Relaxed surfaces of Cs4AlIn3Te8 (Cc)

Miller indices refer to the conventional cell with roughly a = 12.3 Å, b = 12.3 Å, c = 17.9 Å, beta = 100.3°. A slab's termination, or an adsorbate's site, needn't be the most stable one. Unless it was free, the lattice is the bulk crystal's, which may come from another functional.

A (001) slab (2 Al, 8 Cs, 6 In and 16 Te atoms), relaxed in r2SCAN+rVV10 with the first 12 atoms held:
32
Lattice="8.681 0 0 -0.0004 8.681 0 0 0 31.7081" pbc="T T F"
In 6.504 5.445 12.907
Al 6.5 1.104 12.991
Cs 2.164 3.251 13.893
Cs 2.159 7.601 14.057
Te 6.489 3.196 14.592
Te 6.496 7.695 14.611
Te 2.015 1.101 17.138
Te 2.139 5.414 17.097
Cs 6.69 1.104 17.786
Cs 6.52 5.434 17.82
In 2.142 3.28 18.887
In 2.14 7.576 18.86
Te 6.502 3.165 8.103
Te 2.161 3.065 8.167
Cs 2.161 7.801 9.013
Cs 6.503 7.613 9.122
In 4.365 3.195 9.876
In 8.638 3.195 9.876
Te 0.149 5.541 11.388
Te 4.177 5.542 11.386
Te 0.007 0.964 11.577
Te 4.315 0.961 11.573
Te 4.514 3.13 20.317
Te 4.513 7.738 20.288
Te 8.55 3.266 20.49
Te 8.546 7.6 20.461
In 4.377 5.443 21.889
Al 0.051 5.443 21.954
Cs 2.197 1.07 22.639
Cs 6.52 1.075 22.891
Te 2.13 5.458 23.555
Te 6.642 5.454 23.559

A (010) slab (4 Al, 16 Cs, 12 In and 32 Te atoms), relaxed in r2SCAN+rVV10:
64
Lattice="12.2764 0 0 -3.0131 17.8146 0 0 0 30.6617" pbc="T T F"
Te 10.013 13.332 8.028
Te 6.531 10.363 8.403
Cs 0.276 10.421 8.645
Te 5.045 4.642 9.767
In 8.321 11.801 9.753
Cs 7.762 7.298 10.042
In -1.162 14.408 10.212
Te 2.084 7.654 10.333
Cs 4.086 10.701 11.314
Te 1.112 13.312 11.338
Al 3.716 6.152 11.523
Te 9.952 10.141 11.473
Te 7.004 13.481 11.597
Cs 4.395 16.051 11.636
In 6.39 3.414 11.74
Te -2.059 16.474 11.747
Te 8.735 4.384 12.833
Te 2.268 4.534 12.997
Cs -0.661 7.048 12.96
In -0.67 11.787 12.982
Te 5.326 7.577 13.128
Al 8.626 14.837 13.077
Te 5.618 1.216 13.17
Cs -0.272 1.848 13.207
Te 4.067 13.286 14.315
Te 0.922 10.097 14.536
Cs 7.094 10.83 14.501
Cs 0.934 15.766 14.549
In 3.897 2.996 14.598
In 7.056 5.93 14.559
Te 7.237 16.505 14.599
Te -2.186 13.394 14.703
Te -0.68 4.486 15.959
Te 2.428 1.19 16.125
Cs 2.441 6.859 16.113
Te 8.744 7.598 16.063
In 2.391 11.903 16.064
In 5.55 14.837 16.103
Cs 8.601 1.923 16.16
Te 5.574 4.379 16.347
Te 4.112 10.123 17.491
Cs -1.778 10.755 17.454
Te 3.819 16.484 17.534
Al 10.132 5.93 17.584
In 0.837 2.88 17.68
Te 0.762 13.441 17.664
Cs -2.168 15.955 17.702
Te 7.228 13.292 17.829
Te -0.553 7.567 18.915
In 4.884 12.322 18.922
Cs 5.902 7.143 19.026
Te 8.51 4.574 19.065
Al 2.209 15.06 19.139
Te 11.459 1.233 19.189
Cs 5.592 1.794 19.347
Te 2.618 4.405 19.324
Te 0.578 16.562 20.329
In 0.345 5.501 20.45
Cs 6.255 16.205 20.62
In 9.827 2.894 20.909
Te 3.539 13.549 20.894
Cs 1.782 1.514 22.017
Te 8.038 1.456 22.258
Te 11.519 4.425 22.634

A (110) slab (4 Al, 16 Cs, 12 In and 32 Te atoms), relaxed in r2SCAN+rVV10 with the first 38 atoms held:
64
Lattice="8.681 0 0 -2.1305 17.9415 0 0 0 35.0664" pbc="T T F"
In 1.075 12.04 12.461
Te -1.202 13.627 12.689
Te 3.446 13.445 12.821
Te 7.614 4.546 13.612
Te 3.251 4.554 13.606
Al 5.435 5.95 13.957
Te 0.95 10.068 14.447
Cs 5.624 10.711 14.526
Cs 1.12 15.69 15.116
Cs 5.471 15.854 15.131
Te 1.101 0.989 15.354
Te 5.414 0.934 15.472
In 3.28 2.71 15.688
In 7.576 2.684 15.683
Cs 1.098 6.59 16.196
Te 5.424 7.292 16.225
In 1.077 11.546 16.818
Te 3.454 12.98 16.81
Te -1.21 13.122 16.977
Te 3.101 3.841 18.217
Te 7.767 3.83 18.208
In 5.438 5.351 18.257
Te 1.074 9.515 18.724
Cs 5.455 10.23 18.83
In 3.314 14.196 19.309
Al -1.026 14.28 19.315
Te 1.066 15.871 19.494
Te 5.564 15.889 19.504
Cs 5.434 1.13 19.909
Cs 1.104 1.077 20.072
Cs 1.093 6.237 20.535
Te 5.431 6.776 20.694
In 1.075 11.009 21.08
Te -1.202 12.596 21.308
Te 3.446 12.414 21.441
Te 3.251 3.523 22.225
Te 7.614 3.515 22.232
Al 5.435 4.919 22.577
Te 3.493 14.194 8.199
Te -1.248 14.479 8.398
In 1.071 13.149 8.783
Te 1.03 10.678 9.977
Cs 5.479 11.275 10.117
In 3.348 15.318 10.752
Al -1.028 15.436 10.815
Te 1.093 16.952 11.223
Te 5.56 16.988 11.239
Cs 1.117 2.052 11.734
Cs 5.433 2.023 11.783
Cs 1.187 7.392 11.843
Te 5.429 7.681 12.061
Te 0.987 9.226 23.163
Cs 5.721 9.607 23.2
Cs 1.133 14.83 23.247
Cs 5.447 15.035 23.259
Te -1.026 17.896 23.851
Te 3.266 17.878 23.895
In 7.591 1.634 24.293
In 3.25 1.679 24.313
Cs 1.091 5.695 24.889
Te 5.421 6.239 24.859
In 5.439 3.897 26.289
Te 7.803 2.731 26.853
Te 3.058 2.771 26.873

A (111) slab (4 Al, 16 Cs, 12 In and 32 Te atoms), relaxed in r2SCAN+rVV10 with the first 26 atoms held:
64
Lattice="8.681 0 0 -2.1301 20.8387 0 0 0 29.9701" pbc="T T F"
Te 3.196 0.018 12.416
Te 7.695 0.03 12.432
Te -1.202 17.125 12.713
Te 0.95 13.157 12.841
Te 3.447 16.904 12.758
Cs 1.099 9.267 12.995
Cs 5.625 13.71 13.179
Te 5.424 9.894 13.311
Te 3.102 5.928 13.698
Te 7.767 5.922 13.686
Cs 5.434 2.761 14.117
Cs 1.104 2.644 14.244
In 5.439 7.287 14.359
In 1.077 13.522 15.611
Cs 1.121 17.999 15.776
Cs 5.471 18.142 15.857
Te 3.454 14.831 16.197
Te -1.209 14.891 16.408
Te 1.074 10.885 16.507
Cs 1.094 7.151 16.799
Cs 5.456 11.492 16.899
Te 3.251 3.981 17.216
Te 7.614 3.971 17.218
Te 5.431 7.576 17.167
Te 1.101 0.012 17.333
Te 3.284 20.751 17.418
Te 3.468 19.352 8.708
In 1.106 18.023 8.824
Cs 7.609 1.825 8.909
Cs 3.246 1.68 8.951
Te -1.241 19.377 8.971
Te 1.099 15.357 9.06
Cs 1.108 11.516 9.257
Cs 5.451 15.781 9.397
Te 3.291 8.48 9.735
Te 7.587 8.475 9.738
Te 5.433 12.088 9.721
Te 1.102 4.37 10.217
Te 5.419 4.277 10.311
Al 5.439 9.699 10.655
In 3.287 6.014 10.907
In 7.575 5.997 10.895
In 3.333 19.39 11.575
Al -1.035 19.466 11.63
In 1.072 15.714 11.898
Al 5.435 5.167 18.043
In 7.587 1.445 18.31
In 3.27 1.467 18.331
In 3.328 14.769 18.995
Al -0.995 14.942 19.013
In 1.048 11.143 19.341
Te 1.117 16.44 19.598
Te 5.557 16.426 19.631
Te 3.411 12.345 20.24
Te -1.14 12.682 20.206
Te 0.914 8.608 20.364
Cs 1.104 4.97 20.535
Te 5.41 5.485 20.689
Cs 5.786 9.374 20.755
Cs -1.007 19.055 20.86
Cs 3.325 19.08 20.903
In 5.446 2.833 21.095
Te 3.114 1.444 21.189
Te 7.777 1.443 21.168
